Relaxed structures from a DFT study of these cases:
- HfCl4 adsorbed on a full inhibitor layer of trimethoxy(propyl)silane (bound by Si(nPr)(OMe)3 + H* → SiC5H13O2* + CH4O; 2.8 per nm²), less one molecule per cell, on amorphous SiO2 with 4.1 OH per nm²
- the reaction O-H* + HfCl4 → O-HfCl3* + HCl at a full inhibitor layer of trimethoxy(propyl)silane (bound by Si(nPr)(OMe)3 + H* → SiC5H13O2* + CH4O; 2.8 per nm²), less one molecule per cell, on amorphous SiO2 with 4.1 OH per nm²
- the reaction O-[C5H13O2Si]* + HfCl4 → O-HfCl3* + [C5H13O2Si]Cl at a full inhibitor layer of trimethoxy(propyl)silane (bound by Si(nPr)(OMe)3 + H* → SiC5H13O2* + CH4O; 2.8 per nm²) on amorphous SiO2 with 4.1 OH per nm²
- the reaction O-[C5H13O2Si]* + HfCl4 → O-HfCl3* + [C5H13O2Si]Cl at a full inhibitor layer of trimethoxy(propyl)silane (bound by Si(nPr)(OMe)3 + H* → SiC5H13O2* + CH4O; 2.8 per nm²), less one molecule per cell, on amorphous SiO2 with 4.1 OH per nm²
- the reaction O-H* + HfCl4 → O-HfCl3* + HCl at a full inhibitor layer of trimethoxy(propyl)silane (bound by Si(nPr)(OMe)3 + H* → SiC5H13O2* + CH4O; 2.8 per nm²) on amorphous SiO2 with 4.1 OH per nm²
- HfCl4 adsorbed on a full inhibitor layer of trimethoxy(propyl)silane (bound by Si(nPr)(OMe)3 + H* → SiC5H13O2* + CH4O; 2.8 per nm²) on amorphous SiO2 with 4.1 OH per nm²

They can include metastable forms and reference structures, such as a clean host or a free molecule. Learned potentials proposed many of the starting structures, and made any amorphous part.

A slab (C20H60O68Si33), relaxed in r2SCAN+rVV10 with the first 34 atoms held:
181
Lattice="12.0481 0 0 -0.1842 12.0409 0 0 0 30" pbc="T T F"
H 6.495 8.504 6
H 1.397 2.37 6.221
H 5.891 4.253 6.189
H 11.44 11.547 6.235
O 0.269 11.591 6.618
O 0.771 2.226 6.933
O 8.161 3.645 7.092
H 10.633 4.226 7.212
Si 6.606 3.958 7.436
Si 6.571 8.685 7.449
Si 0.771 0.764 7.654
O 7.192 10.182 7.744
H 2.94 4.14 7.884
Si 9.444 3.98 8.027
O 5.941 2.668 8.148
O 7.549 7.546 8.092
O 5.076 8.57 8.086
O 2.237 0.405 8.21
O 6.488 5.182 8.481
O 9.145 0.083 8.704
O 11.695 0.874 8.784
O 9.067 5.368 8.81
O 3.884 10.753 8.875
O 9.703 2.679 8.951
Si 7.654 6.183 8.968
Si 7.948 10.878 9.001
Si 3.326 0.06 9.346
Si 10.2 1.178 9.301
Si 4.285 9.267 9.312
O 8.806 9.659 9.647
O 2.968 8.441 9.835
O 6.863 11.426 10.101
O 5.329 9.28 10.562
O 2.308 11.819 10.685
Si 3.014 4.306 9.326
O 3.038 5.9 9.466
O 4.47 1.16 9.66
Si 5.357 2.514 9.657
O 4.369 3.736 9.993
O 1.784 3.624 10.136
O 7.319 6.463 10.52
Si 2.853 7.025 10.579
O 6.54 2.627 10.763
O 10.351 1.102 10.907
Si 9.19 9.483 11.221
O 1.402 6.777 11.27
O 10.655 10.069 11.494
O 11.737 3.288 11.568
O 4.123 7.046 11.603
O 9.038 3.187 11.745
Si 1.308 3.336 11.657
O 9.024 7.969 11.735
Si 7.108 11.49 11.717
Si 10.448 2.375 11.908
Si 4.989 8.401 11.922
Si 7.598 2.453 11.973
Si 7.692 7.065 11.969
Si 1.985 0.317 12.113
O 7.941 0.877 12.05
O 8.159 10.35 12.103
O 1.983 1.949 12.192
O 0.289 11.886 12.34
O 6.418 7.939 12.522
O 1.738 4.583 12.637
Si 1.183 6.12 12.744
Si 11.379 10.682 12.801
O 5.888 11.296 12.77
O 4.017 9.283 12.87
O 8.028 5.91 13.025
O 2.717 11.636 13.234
O 0.208 9.426 13.327
O 10.683 1.912 13.435
O 7.042 2.839 13.439
O 11.738 6.065 13.379
O 1.92 7.226 13.698
Si 3.338 10.308 13.924
O 10.331 11.349 13.861
H 10.032 3.906 14.301
Si 1.108 8.521 14.319
Si 5.892 11.378 14.414
Si 10.217 0.784 14.51
H 4.406 3.32 14.544
H 5.355 4.822 14.466
Si 8.565 5.63 14.539
O 9.181 4.134 14.684
O 8.672 1.119 14.847
Si 7.3 1.996 14.824
H 3.608 4.881 14.806
H 4.403 7.677 14.83
O 2.265 9.511 14.843
O 6.129 0.871 14.859
H 1.222 2.115 14.876
Si 11.318 6.484 14.924
O 9.731 6.729 14.869
O 4.469 10.814 14.94
C 4.529 4.32 14.973
O 7.016 10.462 15.124
H 9.645 9.292 15.338
H 2.724 1.294 15.379
O 0.069 7.847 15.359
O 7.379 5.723 15.61
C 1.959 2.017 15.68
H 6.979 6.613 15.743
H 2.434 2.986 15.831
O 11.049 0.97 15.864
O 11.763 5.291 15.913
C 4.761 7.682 15.86
O 6.147 8.02 15.889
O 7.073 2.905 16.115
H 4.645 6.681 16.273
O 4.76 4.263 16.376
H 4.165 8.388 16.44
Si 6.839 9.426 16.395
C 9.553 9.475 16.407
H 9.647 10.546 16.591
O 0.338 11.092 16.634
O 1.348 1.629 16.901
H 10.351 8.948 16.926
O 8.31 8.984 16.902
Si 0.097 0.592 17.012
H 2.235 6.622 16.959
H 4.754 1.199 17.201
Si 5.89 3.372 17.153
H 9.422 2.826 17.254
H 0.927 9.254 17.305
H 2.202 10.491 17.333
H 9.057 4.548 17.396
C 1.138 10.304 17.507
H 4.824 10.352 17.47
Si 11.752 5.217 17.564
H 8.99 0.192 17.724
H 1.812 4.141 17.651
C 5.847 10.13 17.791
C 9.542 3.703 17.889
O 10.986 6.619 17.938
C 5.138 1.888 17.964
H 3.403 5.863 18.012
H 5.738 6.145 18.05
C 2.369 6.215 17.969
O 10.932 3.935 18.119
H 6.279 11.098 18.068
C 1.431 5.022 18.178
H 7.502 6.056 18.161
H 3.221 2.76 18.41
O 6.508 4.247 18.372
H 5.938 1.345 18.486
C 6.568 5.647 18.554
H 0.912 10.504 18.56
H 5.336 8.255 18.733
C 9.082 0.075 18.808
C 11.554 0.716 18.759
H 9.049 3.529 18.847
H 2.817 8.171 18.812
H 10.553 10.743 18.848
H 11.218 1.741 18.936
H 9.538 7.643 18.945
H 3.059 0.325 18.965
C 4.026 2.258 18.95
C 2.163 7.316 19
H 1.132 7.675 18.993
C 5.831 9.193 19.006
H 8.19 11.348 19.125
H 1.412 4.736 19.236
C 10.316 6.907 19.155
C 10.315 11.744 19.225
H 8.78 1.023 19.259
H 6.858 8.921 19.274
H 0.418 0.612 19.36
H 6.504 5.855 19.625
H 9.851 6.011 19.577
C 3.452 1.052 19.68
H 4.411 2.979 19.679
H 11.012 7.321 19.891
H 2.382 6.947 20.006
H 4.1 10.074 19.969
C 5.129 9.798 20.213
H 4.218 0.553 20.277
H 2.638 1.34 20.349
H 10.346 11.667 20.316
H 5.64 10.705 20.545
H 5.101 9.1 21.052

A slab (C20H60O68Si33), relaxed in r2SCAN+rVV10 with the first 34 atoms held:
181
Lattice="12.0481 0 0 -0.1842 12.0409 0 0 0 30" pbc="T T F"
H 6.495 8.504 6
H 1.397 2.37 6.221
H 5.891 4.253 6.189
H 11.44 11.547 6.235
O 0.269 11.591 6.618
O 0.771 2.226 6.933
O 8.161 3.645 7.092
H 10.633 4.226 7.212
Si 6.606 3.958 7.436
Si 6.571 8.685 7.449
Si 0.771 0.764 7.654
O 7.192 10.182 7.744
H 2.94 4.14 7.884
Si 9.444 3.98 8.027
O 5.941 2.668 8.148
O 7.549 7.546 8.092
O 5.076 8.57 8.086
O 2.237 0.405 8.21
O 6.488 5.182 8.481
O 9.145 0.083 8.704
O 11.695 0.874 8.784
O 9.067 5.368 8.81
O 3.884 10.753 8.875
O 9.703 2.679 8.951
Si 7.654 6.183 8.968
Si 7.948 10.878 9.001
Si 3.326 0.06 9.346
Si 10.2 1.178 9.301
Si 4.285 9.267 9.312
O 8.806 9.659 9.647
O 2.968 8.441 9.835
O 6.863 11.426 10.101
O 5.329 9.28 10.562
O 2.308 11.819 10.685
Si 3.025 4.307 9.33
O 3.045 5.9 9.477
O 4.475 1.16 9.663
Si 5.367 2.51 9.663
O 4.385 3.737 9.996
O 1.801 3.621 10.146
O 7.316 6.462 10.52
Si 2.856 7.028 10.588
O 6.559 2.622 10.772
O 10.346 1.085 10.902
Si 9.204 9.475 11.213
O 1.411 6.776 11.288
O 10.676 10.048 11.465
O 11.75 3.266 11.56
O 4.127 7.054 11.61
Si 1.32 3.331 11.666
O 9.03 7.961 11.722
Si 7.113 11.469 11.718
O 9.069 3.161 11.824
Si 10.49 2.331 11.925
Si 4.982 8.415 11.93
Si 7.607 2.424 11.99
Si 7.683 7.084 11.965
Si 1.995 0.308 12.12
O 7.952 0.855 12.053
O 8.175 10.34 12.098
O 1.989 1.941 12.196
O 0.303 11.863 12.341
O 6.42 7.967 12.517
O 1.738 4.578 12.648
Si 1.186 6.119 12.764
Si 11.401 10.643 12.779
O 5.902 11.281 12.78
O 4.013 9.284 12.888
O 7.998 5.947 13.042
O 2.752 11.64 13.222
O 0.242 9.393 13.288
O 10.744 1.829 13.425
O 11.739 6.071 13.389
O 7.074 2.806 13.466
H 9.353 3.874 13.65
O 1.933 7.214 13.723
O 10.334 11.279 13.84
Si 3.339 10.318 13.947
Si 1.115 8.515 14.329
Si 5.915 11.343 14.426
Si 10.269 0.719 14.506
Si 8.558 5.675 14.55
H 4.598 3.344 14.565
O 9.253 4.205 14.55
H 5.232 5 14.572
H 2.971 1.844 14.756
O 6.187 0.831 14.889
O 8.74 1.112 14.87
Si 7.35 1.959 14.852
H 3.511 4.696 14.935
Si 11.309 6.488 14.931
O 9.726 6.763 14.904
H 4.286 7.676 14.898
O 2.258 9.522 14.858
O 4.488 10.801 14.956
C 4.529 4.318 15.057
O 7.038 10.412 15.115
H 1.419 2.582 15.207
O 0.057 7.86 15.356
C 2.23 1.926 15.55
O 7.397 5.72 15.651
H 9.788 9.779 15.717
O 1.762 0.617 15.842
O 11.143 0.824 15.844
H 6.97 6.595 15.795
C 4.689 7.702 15.911
O 6.082 7.993 15.867
O 11.783 5.337 15.957
O 7.131 2.886 16.133
H 2.709 2.374 16.426
O 4.802 4.229 16.449
H 4.558 6.718 16.361
Si 6.867 9.347 16.362
H 4.142 8.447 16.493
Si 0.398 0.296 16.679
C 9.536 9.483 16.734
O 0.111 10.71 16.746
O 8.313 8.749 16.758
H 9.679 2.922 16.953
H 10.32 8.832 17.111
H 4.86 1.149 17.249
Si 5.96 3.346 17.189
H 2.226 6.832 17.191
H 9.129 4.551 17.372
H 1.966 10.048 17.428
H 9.472 10.378 17.364
H 1.942 4.258 17.52
Si 11.82 5.257 17.598
H 0.605 8.911 17.57
H 5.036 10.492 17.578
C 9.657 3.67 17.744
C 0.899 9.956 17.661
C 6.021 10.088 17.836
C 5.261 1.837 18.004
H 5.844 6.118 17.993
H 3.451 5.966 18.093
C 2.405 6.281 18.124
O 11.102 6.66 18.052
O 10.992 3.977 18.152
C 1.515 5.032 18.169
H 6.614 10.949 18.171
H 0.458 2.147 18.256
H 7.589 6.028 18.265
C 0.363 1.061 18.357
O 6.582 4.223 18.404
H 10.26 1.034 18.543
H 6.101 1.308 18.474
H 3.311 2.569 18.585
H 9.113 3.284 18.607
C 6.623 5.625 18.578
H 5.275 8.228 18.651
H 0.729 10.283 18.692
H 1.241 0.727 18.921
H 9.495 7.508 18.985
C 5.905 9.064 18.976
C 11.13 0.744 19.14
C 4.198 2.142 19.065
H 3.452 0.112 19.199
H 1.517 4.604 19.179
C 10.344 6.869 19.233
H 2.814 8.106 19.234
H 6.892 8.632 19.175
C 2.196 7.208 19.315
H 10.862 11.701 19.288
H 1.154 7.526 19.394
H 6.463 5.845 19.636
H 9.971 5.926 19.644
H 4.571 2.912 19.747
C 3.804 0.907 19.863
H 10.954 7.367 19.992
H 4.329 10.044 20.099
H 2.463 6.703 20.247
H 11.141 2.535 20.345
C 5.333 9.645 20.261
H 4.662 0.515 20.414
C 11.082 1.454 20.487
H 3.011 1.123 20.584
H 5.955 10.465 20.629
H 10.16 1.23 21.029
H 5.271 8.889 21.046
H 11.923 1.151 21.117

A slab (C20H60O68Si33), relaxed in r2SCAN+rVV10 with the first 34 atoms held:
181
Lattice="12.0481 0 0 -0.1842 12.0409 0 0 0 30" pbc="T T F"
H 6.495 8.504 6
H 1.397 2.37 6.221
H 5.891 4.253 6.189
H 11.44 11.547 6.235
O 0.269 11.591 6.618
O 0.771 2.226 6.933
O 8.161 3.645 7.092
H 10.633 4.226 7.212
Si 6.606 3.958 7.436
Si 6.571 8.685 7.449
Si 0.771 0.764 7.654
O 7.192 10.182 7.744
H 2.94 4.14 7.884
Si 9.444 3.98 8.027
O 5.941 2.668 8.148
O 7.549 7.546 8.092
O 5.076 8.57 8.086
O 2.237 0.405 8.21
O 6.488 5.182 8.481
O 9.145 0.083 8.704
O 11.695 0.874 8.784
O 9.067 5.368 8.81
O 3.884 10.753 8.875
O 9.703 2.679 8.951
Si 7.654 6.183 8.968
Si 7.948 10.878 9.001
Si 3.326 0.06 9.346
Si 10.2 1.178 9.301
Si 4.285 9.267 9.312
O 8.806 9.659 9.647
O 2.968 8.441 9.835
O 6.863 11.426 10.101
O 5.329 9.28 10.562
O 2.308 11.819 10.685
Si 3.012 4.306 9.328
O 3.033 5.9 9.476
O 4.471 1.161 9.662
Si 5.359 2.514 9.661
O 4.369 3.736 9.992
O 1.783 3.626 10.14
O 7.303 6.471 10.509
Si 2.856 7.029 10.586
O 6.535 2.632 10.778
O 10.349 1.105 10.904
Si 9.191 9.479 11.216
O 1.411 6.789 11.292
O 10.667 10.045 11.47
O 11.741 3.279 11.582
O 4.126 7.052 11.609
O 9.046 3.179 11.75
Si 1.307 3.333 11.661
O 9.024 7.964 11.728
Si 7.109 11.488 11.718
Si 10.453 2.368 11.929
Si 4.997 8.403 11.93
Si 7.607 2.454 11.979
Si 7.693 7.059 11.955
Si 1.989 0.315 12.112
O 7.937 0.875 12.05
O 8.167 10.352 12.101
O 1.997 1.948 12.188
O 0.291 11.885 12.326
O 6.429 7.935 12.522
O 1.739 4.581 12.641
Si 1.188 6.116 12.757
Si 11.406 10.655 12.766
O 5.893 11.301 12.781
O 4.033 9.275 12.898
O 8.039 5.873 12.972
O 2.714 11.628 13.235
O 0.282 9.416 13.256
O 10.714 1.825 13.42
O 11.741 6.08 13.386
O 7.076 2.835 13.46
O 1.936 7.205 13.728
Si 3.344 10.31 13.937
O 10.356 11.268 13.855
H 4.306 3.466 14.096
Si 1.128 8.522 14.301
Si 5.891 11.382 14.425
Si 10.232 0.711 14.485
Si 8.555 5.674 14.5
H 1.096 1.862 14.618
O 9.279 4.216 14.6
H 5.389 4.789 14.591
O 8.689 1.059 14.821
Si 7.344 1.97 14.826
O 9.688 6.818 14.818
O 6.147 0.872 14.888
C 4.486 4.236 14.851
H 3.635 4.921 14.855
Si 11.268 6.547 14.892
O 2.27 9.511 14.861
O 4.463 10.835 14.957
O 7 10.445 15.13
H 1.952 3.291 15.211
H 4.12 7.387 15.171
H 2.728 1.7 15.329
O 0.037 7.903 15.321
C 1.775 2.231 15.392
H 9.864 4.097 15.357
O 7.334 5.783 15.526
H 9.748 9.426 15.473
H 6.897 6.656 15.636
O 5.966 8.04 15.789
O 11.037 0.851 15.859
O 11.626 5.428 16.005
O 7.198 2.886 16.136
O 4.586 3.628 16.134
C 4.649 7.592 16.102
Si 6.792 9.349 16.342
C 9.485 9.402 16.529
H 2.353 5.788 16.615
O 1.2 2.084 16.69
H 4.718 6.674 16.692
H 4.093 8.348 16.663
O 8.24 8.742 16.719
O 0.728 11.457 16.827
H 9.457 10.428 16.909
Si 0.156 0.867 16.985
Si 5.894 3.326 17.045
H 10.239 8.837 17.072
H 2.381 10.311 17.187
H 2.08 4.213 17.306
H 2.831 0.01 17.397
C 1.964 5.283 17.51
H 5.257 1.036 17.595
Si 0.135 5.587 17.557
H 1.514 8.053 17.646
H 4.915 10.346 17.565
C 1.933 11.234 17.551
C 5.937 10.047 17.831
H 8.334 4.426 17.924
O 6.258 4.66 17.908
H 0.095 9.063 17.922
H 6.438 10.97 18.147
C 5.445 1.939 18.188
H 7.729 6.055 18.236
O 11.808 7.051 18.185
H 9.561 0.235 18.267
C 0.623 8.174 18.267
O 11.275 4.509 18.374
C 7.54 4.995 18.416
H 3.352 2.375 18.463
H 3.825 5.269 18.587
H 5.568 8.061 18.637
H 1.735 11.139 18.625
C 11.479 1.136 18.66
H 11.119 2.169 18.676
C 2.813 5.657 18.732
H 6.325 1.716 18.809
H 2.92 6.745 18.802
C 10.346 0.173 19.029
C 5.916 9.038 18.991
H 10.526 11.181 19.007
C 4.242 2.241 19.088
H 0.937 8.32 19.306
H 6.94 8.875 19.339
H 0.231 1.087 19.41
H 7.569 4.801 19.492
H 3.847 0.183 19.646
H 4.4 3.195 19.6
C 10.841 4.6 19.72
H 9.885 4.082 19.802
H 4.002 9.627 19.819
H 2.029 4.063 19.979
C 2.243 5.134 20.044
H 10.707 5.641 20.026
C 3.99 1.154 20.124
C 5.036 9.489 20.148
H 1.31 5.644 20.301
C 9.741 0.471 20.396
H 9.314 1.476 20.419
H 11.556 4.115 20.388
H 5.379 10.444 20.553
H 8.763 11.804 20.648
H 3.104 1.366 20.728
H 4.842 1.059 20.802
H 2.939 5.288 20.871
H 5.034 8.758 20.96
H 10.5 0.418 21.18

A slab (C20Cl4H60HfO68Si33), relaxed in r2SCAN+rVV10 with the first 34 atoms held:
186
Lattice="12.0481 0 0 -0.1842 12.0409 0 0 0 30" pbc="T T F"
H 6.495 8.504 6
H 1.397 2.37 6.221
H 5.891 4.253 6.189
H 11.44 11.547 6.235
O 0.269 11.591 6.618
O 0.771 2.226 6.933
O 8.161 3.645 7.092
H 10.633 4.226 7.212
Si 6.606 3.958 7.436
Si 6.571 8.685 7.449
Si 0.771 0.764 7.654
O 7.192 10.182 7.744
H 2.94 4.14 7.884
Si 9.444 3.98 8.027
O 5.941 2.668 8.148
O 7.549 7.546 8.092
O 5.076 8.57 8.086
O 2.237 0.405 8.21
O 6.488 5.182 8.481
O 9.145 0.083 8.704
O 11.695 0.874 8.784
O 9.067 5.368 8.81
O 3.884 10.753 8.875
O 9.703 2.679 8.951
Si 7.654 6.183 8.968
Si 7.948 10.878 9.001
Si 3.326 0.06 9.346
Si 10.2 1.178 9.301
Si 4.285 9.267 9.312
O 8.806 9.659 9.647
O 2.968 8.441 9.835
O 6.863 11.426 10.101
O 5.329 9.28 10.562
O 2.308 11.819 10.685
Si 3.021 4.304 9.324
O 3.063 5.897 9.452
O 4.477 1.156 9.662
Si 5.363 2.509 9.663
O 4.371 3.727 10.001
O 1.78 3.629 10.124
O 7.349 6.426 10.552
Si 2.852 7.02 10.565
O 6.543 2.616 10.785
O 10.335 1.093 10.911
O 1.381 6.757 11.21
Si 9.201 9.467 11.212
O 10.681 10.026 11.46
Si 1.294 3.331 11.64
O 11.728 3.261 11.562
O 4.114 7.042 11.597
O 9.019 7.96 11.744
Si 7.126 11.478 11.7
O 9.052 3.171 11.773
Si 10.456 2.35 11.942
Si 4.951 8.414 11.92
Si 7.611 2.448 11.992
Si 7.66 7.098 11.996
Si 1.978 0.311 12.114
O 7.924 0.865 12.101
O 8.191 10.358 12.094
O 1.971 1.944 12.169
O 0.286 11.861 12.35
O 6.408 8.02 12.488
O 1.698 4.587 12.613
Si 1.143 6.127 12.692
O 5.867 11.244 12.689
O 3.936 9.333 12.776
Si 11.368 10.651 12.78
O 7.906 6.072 13.217
O 2.716 11.664 13.248
O 11.695 6.085 13.327
O 0.172 9.412 13.365
O 10.714 1.844 13.456
O 7.112 2.858 13.473
O 1.895 7.235 13.619
O 10.261 11.292 13.802
Si 3.322 10.308 13.904
H 4.493 2.878 14.031
H 5.228 4.497 14.004
H 3.474 4.326 14.166
Si 1.118 8.503 14.312
Si 5.884 11.354 14.31
C 4.433 3.891 14.44
Si 10.237 0.717 14.515
H 2.616 1.963 14.651
O 6.158 0.841 14.752
Si 7.312 1.981 14.833
Si 8.373 6.035 14.777
O 2.28 9.489 14.828
O 8.73 1.173 14.941
Si 11.321 6.458 14.887
O 9.768 6.868 14.928
O 4.502 10.781 14.89
H 0.926 2.385 15.004
Cl 4.597 7.17 15.001
O 7.08 10.499 15.003
O 8.68 4.482 15.133
H 5.869 6.927 15.341
C 1.859 2.004 15.43
O 0.13 7.773 15.364
H 10.211 9.603 15.644
O 7.335 6.7 15.841
O 11.106 0.639 15.876
O 1.701 0.688 15.946
O 4.519 3.894 15.855
O 11.721 5.248 15.862
H 8.434 4.276 16.048
H 2.194 2.682 16.213
O 6.92 2.773 16.188
Si 7.362 10.184 16.56
O 0.301 10.52 16.559
Si 0.381 0.109 16.694
H 4.355 0.873 16.697
H 2.501 4.601 16.729
O 8.522 9.013 16.673
C 9.93 9.369 16.664
Si 5.442 3.076 16.901
H 9.959 3.257 16.941
H 2.297 7.123 16.908
H 10.496 8.522 17.034
H 4.19 8.966 17.04
H 7.224 0.445 17.155
H 1.043 8.743 17.236
O 6.232 9.17 17.238
H 10.075 10.216 17.327
H 4.75 10.63 17.337
Si 0.196 4.959 17.391
H 2.17 10.105 17.381
H 8.688 12.038 17.351
C 4.691 1.495 17.533
C 1.125 9.798 17.474
C 2.025 5.088 17.584
H 3.711 6.392 17.607
C 4.889 9.582 17.601
C 7.67 11.693 17.566
C 2.632 6.487 17.733
C 10.517 2.954 17.828
O 11.862 3.412 17.764
Hf 7.521 7.354 17.796
H 10.518 1.871 17.865
H 5.499 0.935 18.016
H 2.599 1.61 18.037
O 5.608 4.101 18.141
Cl 8.431 5.231 18.239
O 11.435 6.03 18.327
C 0.332 0.447 18.52
H 2.307 4.477 18.452
H 0.797 9.94 18.505
C 3.553 1.677 18.556
H 0.367 1.518 18.721
H 10.024 3.34 18.72
H 4.771 9.434 18.67
H 10.285 0.037 18.89
H 1.286 0.06 18.891
H 3.572 2.672 19.002
C 2.342 7.159 19.067
C 7.434 11.588 19.079
H 1.283 7.377 19.192
H 2.891 8.099 19.161
H 11.138 10.73 19.241
H 7.27 1.68 19.254
Cl 5.712 7.068 19.263
H 6.415 11.232 19.265
H 3.346 11.666 19.279
C 11.072 11.819 19.318
C 5.668 3.872 19.534
Cl 8.938 8.295 19.493
H 8.093 10.834 19.514
C 3.616 0.643 19.674
C 11.379 5.855 19.74
C 7.819 0.891 19.769
H 8.868 1.188 19.77
H 5.612 2.811 19.784
H 6.602 4.278 19.924
H 2.658 6.522 19.898
H 4.834 4.389 20.015
H 10.431 5.392 20.017
H 0.158 5.237 20.107
H 4.57 0.704 20.206
H 11.434 6.833 20.218
H 2.819 0.786 20.407
C 11.275 0.176 20.787
H 7.483 0.862 20.808
H 11.16 1.258 20.899
H -0.007 11.939 21.25
H 10.289 11.73 21.346

A slab (C20Cl3H59HfO68Si33), relaxed in r2SCAN+rVV10 with the first 34 atoms held:
184
Lattice="12.0481 0 0 -0.1842 12.0409 0 0 0 30" pbc="T T F"
H 6.495 8.504 6
H 1.397 2.37 6.221
H 5.891 4.253 6.189
H 11.44 11.547 6.235
O 0.269 11.591 6.618
O 0.771 2.226 6.933
O 8.161 3.645 7.092
H 10.633 4.226 7.212
Si 6.606 3.958 7.436
Si 6.571 8.685 7.449
Si 0.771 0.764 7.654
O 7.192 10.182 7.744
H 2.94 4.14 7.884
Si 9.444 3.98 8.027
O 5.941 2.668 8.148
O 7.549 7.546 8.092
O 5.076 8.57 8.086
O 2.237 0.405 8.21
O 6.488 5.182 8.481
O 9.145 0.083 8.704
O 11.695 0.874 8.784
O 9.067 5.368 8.81
O 3.884 10.753 8.875
O 9.703 2.679 8.951
Si 7.654 6.183 8.968
Si 7.948 10.878 9.001
Si 3.326 0.06 9.346
Si 10.2 1.178 9.301
Si 4.285 9.267 9.312
O 8.806 9.659 9.647
O 2.968 8.441 9.835
O 6.863 11.426 10.101
O 5.329 9.28 10.562
O 2.308 11.819 10.685
Si 3.02 4.301 9.324
O 3.063 5.897 9.44
O 4.477 1.156 9.661
Si 5.364 2.51 9.662
O 4.373 3.729 9.999
O 1.786 3.63 10.137
O 7.342 6.431 10.549
Si 2.858 7.014 10.557
O 6.55 2.623 10.773
O 10.329 1.094 10.911
O 1.397 6.753 11.217
Si 9.196 9.466 11.215
O 10.682 10.007 11.472
O 11.735 3.255 11.57
O 4.124 7.032 11.586
Si 1.302 3.322 11.654
O 9.005 7.961 11.749
Si 7.12 11.484 11.7
O 9.051 3.17 11.787
Si 10.456 2.348 11.945
Si 4.961 8.403 11.911
Si 7.602 2.458 11.994
Si 7.658 7.084 12.001
Si 1.977 0.3 12.116
O 7.91 0.872 12.106
O 8.187 10.365 12.092
O 1.977 1.932 12.176
O 0.281 11.86 12.34
O 6.396 7.991 12.512
O 1.709 4.576 12.632
Si 1.155 6.117 12.694
O 5.853 11.243 12.678
O 3.971 9.268 12.843
Si 11.378 10.643 12.782
O 7.902 6.045 13.205
O 2.709 11.616 13.234
O 11.689 6.109 13.281
O 0.218 9.418 13.355
O 10.722 1.835 13.454
O 7.072 2.876 13.464
O 1.918 7.206 13.64
O 10.27 11.282 13.805
Si 3.326 10.287 13.92
H 3.914 4.913 14.058
H 5.671 4.815 14.267
Si 1.13 8.485 14.313
Si 5.879 11.366 14.3
Si 10.226 0.713 14.508
O 6.145 0.851 14.739
H 2.689 2.025 14.718
Si 7.297 1.993 14.82
C 4.715 4.842 14.794
Si 8.34 6.04 14.779
Si 11.292 6.462 14.84
O 8.715 1.18 14.909
H 0.946 2.371 14.894
O 9.745 6.875 14.888
O 2.304 9.45 14.854
O 4.506 10.78 14.896
O 7.083 10.515 14.979
O 8.664 4.487 15.133
O 0.111 7.765 15.339
C 1.845 2.009 15.404
H 4.689 5.719 15.445
O 4.513 3.643 15.538
H 10.212 9.611 15.631
O 11.696 5.232 15.789
O 7.318 6.704 15.839
O 11.076 0.639 15.881
O 1.674 0.67 15.863
H 8.434 4.284 16.053
H 2.065 2.672 16.239
O 6.928 2.771 16.191
H 2.482 4.69 16.436
Si 7.363 10.198 16.538
O 0.288 10.517 16.529
H 4.304 0.884 16.619
O 8.513 9.022 16.641
C 9.921 9.368 16.646
Si 0.375 0.106 16.66
H 2.364 7.2 16.721
Si 5.392 3.07 16.774
H 10.034 3.355 16.945
H 10.479 8.513 17.012
H 4.167 9.019 17.031
H 7.211 0.455 17.13
H 0.978 8.727 17.223
O 6.216 9.192 17.2
H 8.863 0.021 17.318
Si 0.249 4.998 17.296
H 10.069 10.208 17.317
H 4.753 10.668 17.337
C 4.64 1.512 17.449
C 2.092 5.145 17.352
H 3.791 6.446 17.403
H 2.12 10.072 17.418
C 2.709 6.538 17.523
C 1.067 9.78 17.469
C 7.665 11.709 17.541
C 4.888 9.616 17.584
O 11.953 3.461 17.739
Hf 7.5 7.345 17.737
H 10.579 1.943 17.838
C 10.598 3.025 17.818
H 5.463 0.964 17.921
O 5.47 4.19 17.947
H 2.557 1.563 17.984
H 2.451 4.499 18.162
O 11.509 6.081 18.234
Cl 8.416 5.225 18.253
C 0.345 0.456 18.484
C 3.514 1.681 18.485
H 0.705 9.921 18.489
H 0.414 1.527 18.679
H 10.128 3.41 18.723
H 4.778 9.454 18.653
H 10.28 0.126 18.828
H 1.28 0.037 18.868
H 3.499 2.689 18.903
C 2.42 7.163 18.881
H 1.359 7.363 19.012
H 2.959 8.102 19.014
C 7.441 11.617 19.057
H 7.187 1.693 19.239
Cl 5.686 7.091 19.219
H 11.077 10.785 19.211
C 5.554 3.96 19.346
H 6.432 11.241 19.258
H 3.392 11.693 19.266
C 11.05 11.877 19.274
Cl 8.918 8.303 19.449
H 8.12 10.883 19.496
C 3.629 0.683 19.631
H 5.55 2.896 19.587
C 7.799 0.933 19.728
H 8.831 1.28 19.671
H 6.47 4.405 19.731
C 11.447 5.939 19.652
H 2.743 6.496 19.685
H 4.7 4.433 19.835
H 10.477 5.53 19.935
H 0.195 5.29 20.031
H 4.587 0.794 20.148
H 11.548 6.924 20.108
H 2.837 0.818 20.37
C 11.246 0.251 20.739
H 7.518 0.897 20.783
H 11.168 1.337 20.836
H -0.055 11.984 21.22
H 10.234 11.841 21.29
